Relaxed surfaces of Al2TaAg6 (P4/nmm)

Miller indices refer to the conventional cell with roughly a = 2.9 Å, c = 37.0 Å. A slab's termination, or an adsorbate's site, needn't be the most stable one. Unless it was free, the lattice is the bulk crystal's, which may come from another functional.

A (001) slab (12 Ag, 4 Al and 2 Ta atoms), relaxed in r2SCAN with the first 14 atoms held:
18
Lattice="2.8766 0 0 0 2.8766 0 0 0 49.5065" pbc="T T F"
Ta 2.157 2.157 11.38
Al 0.719 0.719 13.363
Al 2.157 2.157 15.335
Ta 0.719 0.719 17.318
Al 2.157 2.157 19.335
Ag 0.719 0.719 21.248
Ag 2.157 2.157 23.369
Ag 0.719 0.719 25.437
Ag 2.157 2.157 27.518
Ag 0.719 0.719 29.595
Ag 2.157 2.157 31.673
Ag 0.719 0.719 33.752
Ag 2.157 2.157 35.83
Ag 0.719 0.719 37.907
Ag 2.157 2.157 7.553
Al 0.719 0.719 9.382
Ag 2.157 2.157 39.994
Ag 0.719 0.719 42.031

A (001) slab with O added as an adsorbate (48 Ag, 16 Al, 1 O and 8 Ta atoms), relaxed in r2SCAN with the first 64 atoms held:
73
Lattice="5.7532 0 0 0 5.7532 0 0 0 49.5065" pbc="T T F"
Ag 0.719 0.719 6.226
Ag 3.596 0.719 6.226
Ag 0.719 3.596 6.226
Ag 3.596 3.596 6.226
Ag 2.157 2.157 8.262
Ag 5.034 2.157 8.262
Ag 2.157 5.034 8.262
Ag 5.034 5.034 8.262
Ag 0.719 0.719 10.349
Ag 3.596 0.719 10.349
Ag 0.719 3.596 10.349
Ag 3.596 3.596 10.349
Ag 2.157 2.157 12.426
Ag 5.034 2.157 12.426
Ag 2.157 5.034 12.426
Ag 5.034 5.034 12.426
Ag 0.719 0.719 14.504
Ag 3.596 0.719 14.504
Ag 0.719 3.596 14.504
Ag 3.596 3.596 14.504
Ag 2.157 2.157 16.583
Ag 5.034 2.157 16.583
Ag 2.157 5.034 16.583
Ag 5.034 5.034 16.583
Ag 0.719 0.719 18.661
Ag 3.596 0.719 18.661
Ag 0.719 3.596 18.661
Ag 3.596 3.596 18.661
Ag 2.157 2.157 20.739
Ag 5.034 2.157 20.739
Ag 2.157 5.034 20.739
Ag 5.034 5.034 20.739
Ag 0.719 0.719 22.819
Ag 3.596 0.719 22.819
Ag 0.719 3.596 22.819
Ag 3.596 3.596 22.819
Ag 2.157 2.157 24.888
Ag 5.034 2.157 24.888
Ag 2.157 5.034 24.888
Ag 5.034 5.034 24.888
Ag 0.719 0.719 27.009
Ag 3.596 0.719 27.009
Ag 0.719 3.596 27.009
Ag 3.596 3.596 27.009
Al 2.157 2.157 28.921
Al 5.034 2.157 28.921
Al 2.157 5.034 28.921
Al 5.034 5.034 28.921
Ta 0.719 0.719 30.939
Ta 3.596 0.719 30.939
Ta 0.719 3.596 30.939
Ta 3.596 3.596 30.939
Al 2.157 2.157 32.922
Al 5.034 2.157 32.922
Al 2.157 5.034 32.922
Al 5.034 5.034 32.922
Al 0.719 0.719 34.893
Al 3.596 0.719 34.893
Al 0.719 3.596 34.893
Al 3.596 3.596 34.893
Ta 2.157 2.157 36.876
Ta 5.034 2.157 36.876
Ta 2.157 5.034 36.876
Ta 5.034 5.034 36.876
Al 3.596 0.719 38.781
Al 0.719 3.596 38.781
Al 0.719 0.719 38.868
Al 3.596 3.596 38.911
O 0.719 0.719 40.634
Ag 4.458 1.856 40.966
Ag 1.856 2.734 40.966
Ag 5.336 4.458 40.966
Ag 2.734 5.336 40.966

A (001) slab with O added as an adsorbate (48 Ag, 16 Al, 1 O and 8 Ta atoms), relaxed in r2SCAN with the first 64 atoms held:
73
Lattice="5.7532 0 0 0 5.7532 0 0 0 49.5065" pbc="T T F"
Ag 2.157 2.157 6.303
Ag 5.034 2.157 6.303
Ag 2.157 5.034 6.303
Ag 5.034 5.034 6.303
Al 0.719 0.719 8.132
Al 3.596 0.719 8.132
Al 0.719 3.596 8.132
Al 3.596 3.596 8.132
Ta 2.157 2.157 10.13
Ta 5.034 2.157 10.13
Ta 2.157 5.034 10.13
Ta 5.034 5.034 10.13
Al 0.719 0.719 12.113
Al 3.596 0.719 12.113
Al 0.719 3.596 12.113
Al 3.596 3.596 12.113
Al 2.157 2.157 14.085
Al 5.034 2.157 14.085
Al 2.157 5.034 14.085
Al 5.034 5.034 14.085
Ta 0.719 0.719 16.068
Ta 3.596 0.719 16.068
Ta 0.719 3.596 16.068
Ta 3.596 3.596 16.068
Al 2.157 2.157 18.085
Al 5.034 2.157 18.085
Al 2.157 5.034 18.085
Al 5.034 5.034 18.085
Ag 0.719 0.719 19.998
Ag 3.596 0.719 19.998
Ag 0.719 3.596 19.998
Ag 3.596 3.596 19.998
Ag 2.157 2.157 22.119
Ag 5.034 2.157 22.119
Ag 2.157 5.034 22.119
Ag 5.034 5.034 22.119
Ag 0.719 0.719 24.187
Ag 3.596 0.719 24.187
Ag 0.719 3.596 24.187
Ag 3.596 3.596 24.187
Ag 2.157 2.157 26.268
Ag 5.034 2.157 26.268
Ag 2.157 5.034 26.268
Ag 5.034 5.034 26.268
Ag 0.719 0.719 28.345
Ag 3.596 0.719 28.345
Ag 0.719 3.596 28.345
Ag 3.596 3.596 28.345
Ag 2.157 2.157 30.423
Ag 5.034 2.157 30.423
Ag 2.157 5.034 30.423
Ag 5.034 5.034 30.423
Ag 0.719 0.719 32.502
Ag 3.596 0.719 32.502
Ag 0.719 3.596 32.502
Ag 3.596 3.596 32.502
Ag 2.157 2.157 34.58
Ag 5.034 2.157 34.58
Ag 2.157 5.034 34.58
Ag 5.034 5.034 34.58
Ag 0.719 0.719 36.657
Ag 3.596 0.719 36.657
Ag 0.719 3.596 36.657
Ag 3.596 3.596 36.657
Ag 5.034 2.157 38.724
Ag 2.157 5.034 38.724
Ag 5.034 5.034 38.687
Ag 2.157 2.157 38.797
Ag 0.756 0.756 40.811
Ag 3.559 0.756 40.811
Ag 0.756 3.559 40.811
Ag 3.559 3.559 40.811
O 5.034 5.034 41.572

A (001) slab (48 Ag, 16 Al and 8 Ta atoms), relaxed in r2SCAN with the first 64 atoms held:
72
Lattice="5.7532 0 0 0 5.7532 0 0 0 49.5065" pbc="T T F"
Ag 0.719 0.719 6.226
Ag 3.596 0.719 6.226
Ag 0.719 3.596 6.226
Ag 3.596 3.596 6.226
Ag 2.157 2.157 8.262
Ag 5.034 2.157 8.262
Ag 2.157 5.034 8.262
Ag 5.034 5.034 8.262
Ag 0.719 0.719 10.349
Ag 3.596 0.719 10.349
Ag 0.719 3.596 10.349
Ag 3.596 3.596 10.349
Ag 2.157 2.157 12.426
Ag 5.034 2.157 12.426
Ag 2.157 5.034 12.426
Ag 5.034 5.034 12.426
Ag 0.719 0.719 14.504
Ag 3.596 0.719 14.504
Ag 0.719 3.596 14.504
Ag 3.596 3.596 14.504
Ag 2.157 2.157 16.583
Ag 5.034 2.157 16.583
Ag 2.157 5.034 16.583
Ag 5.034 5.034 16.583
Ag 0.719 0.719 18.661
Ag 3.596 0.719 18.661
Ag 0.719 3.596 18.661
Ag 3.596 3.596 18.661
Ag 2.157 2.157 20.739
Ag 5.034 2.157 20.739
Ag 2.157 5.034 20.739
Ag 5.034 5.034 20.739
Ag 0.719 0.719 22.819
Ag 3.596 0.719 22.819
Ag 0.719 3.596 22.819
Ag 3.596 3.596 22.819
Ag 2.157 2.157 24.888
Ag 5.034 2.157 24.888
Ag 2.157 5.034 24.888
Ag 5.034 5.034 24.888
Ag 0.719 0.719 27.009
Ag 3.596 0.719 27.009
Ag 0.719 3.596 27.009
Ag 3.596 3.596 27.009
Al 2.157 2.157 28.921
Al 5.034 2.157 28.921
Al 2.157 5.034 28.921
Al 5.034 5.034 28.921
Ta 0.719 0.719 30.939
Ta 3.596 0.719 30.939
Ta 0.719 3.596 30.939
Ta 3.596 3.596 30.939
Al 2.157 2.157 32.922
Al 5.034 2.157 32.922
Al 2.157 5.034 32.922
Al 5.034 5.034 32.922
Al 0.719 0.719 34.893
Al 3.596 0.719 34.893
Al 0.719 3.596 34.893
Al 3.596 3.596 34.893
Ta 2.157 2.157 36.876
Ta 5.034 2.157 36.876
Ta 2.157 5.034 36.876
Ta 5.034 5.034 36.876
Al 0.719 0.719 38.876
Al 3.596 0.719 38.876
Al 0.719 3.596 38.876
Al 3.596 3.596 38.876
Ag 5.01 2.133 40.711
Ag 2.133 2.182 40.711
Ag 5.059 5.01 40.711
Ag 2.182 5.059 40.711
